Relaxed structures: Fm-3m ScAs(100) on I4/mmm BaO2(001)

1 cell of ScAs(100) on 1 of BaO2(001), with [01-1] along [100]; the film is strained by −2.0% and −2.0% in the plane and +1.0% along its normal. The learned potential PET-MAD placed the film on the substrate, for up to three pairs of terminations. DFT then relaxed up to 6 Å on each side of the interface, with the rest of the substrate held and the rest of the film rigid, and the same atoms of each slab alone.

The interface (5 As, 6 Ba, 12 O and 5 Sc atoms), relaxed in r2SCAN+rVV10:
28
Lattice="3.7904 0 0 0 3.7904 0 0 0 46.08" pbc="T T F"
O 3.787 3.781 7.08
Ba 1.89 1.881 7.839
O 3.784 3.783 8.574
O 1.892 1.896 10.477
Ba 3.787 3.784 11.219
O 1.895 1.895 11.956
O 0 0 13.872
Ba 1.895 1.895 14.617
O 0 0 15.362
O 1.895 1.895 17.279
Ba 0 0 18.024
O 1.895 1.895 18.769
O 0 0 20.685
Ba 1.896 1.896 21.432
O 0.001 0.001 22.166
O 1.898 1.898 24.149
Ba 0.003 0.003 24.837
O 1.898 1.898 25.631
Sc 1.899 1.899 27.897
As 0.004 0.004 27.98
Sc 0.004 0.004 30.712
As 1.899 1.899 30.681
As 0.004 0.004 33.454
Sc 1.899 1.899 33.454
Sc 0.006 0.007 36.213
As 1.899 1.901 36.192
Sc 1.899 1.904 38.851
As 0.006 0.007 39.047

The strained slab of Fm-3m ScAs(100) alone (5 As and 5 Sc atoms), relaxed in r2SCAN+rVV10:
10
Lattice="3.7904 0 0 0 3.7904 0 0 0 25.6" pbc="T T F"
As 0.008 0.008 7.199
Sc 1.903 1.903 7.396
Sc 0.008 0.007 10.02
As 1.903 1.902 10.066
As 0.008 0.006 12.797
Sc 1.903 1.901 12.797
As 1.903 1.903 15.535
Sc 0.011 0.009 15.556
Sc 1.903 1.906 18.195
As 0.01 0.008 18.39
